Relaxed crystal structures

WOsB2 (Amm2), relaxed in r2SCAN:
{"group": "Amm2", "cell": {"a": 2.966, "b": 3.357, "c": 8.155}, "sites": [["Os", "2a", 0, 0, 0], ["W", "2b", 0.5, 0, 0.2828], ["B", "2a", 0, 0, 0.7019], ["B", "2b", 0.5, 0, 0.5726]]}

VWB2 (Amm2), relaxed in r2SCAN:
{"group": "Amm2", "cell": {"a": 3.026, "b": 3.106, "c": 8.222}, "sites": [["V", "2a", 0, 0, 0], ["W", "2b", 0.5, 0, 0.292], ["B", "2a", 0, 0, 0.7026], ["B", "2b", 0.5, 0, 0.5786]]}

ZrNb2W (Fm-3m), relaxed in r2SCAN:
{"group": "Fm-3m", "cell": {"a": 6.629}, "sites": [["Zr", "4a", 0, 0, 0], ["W", "4b", 0.5, 0.5, 0.5], ["Nb", "8c", 0.25, 0.25, 0.25]]}

WRh2Zn (Fm-3m), relaxed in PBEsol:
{"group": "Fm-3m", "cell": {"a": 6.084}, "sites": [["W", "4a", 0, 0, 0], ["Zn", "4b", 0.5, 0.5, 0.5], ["Rh", "8c", 0.25, 0.25, 0.25]]}
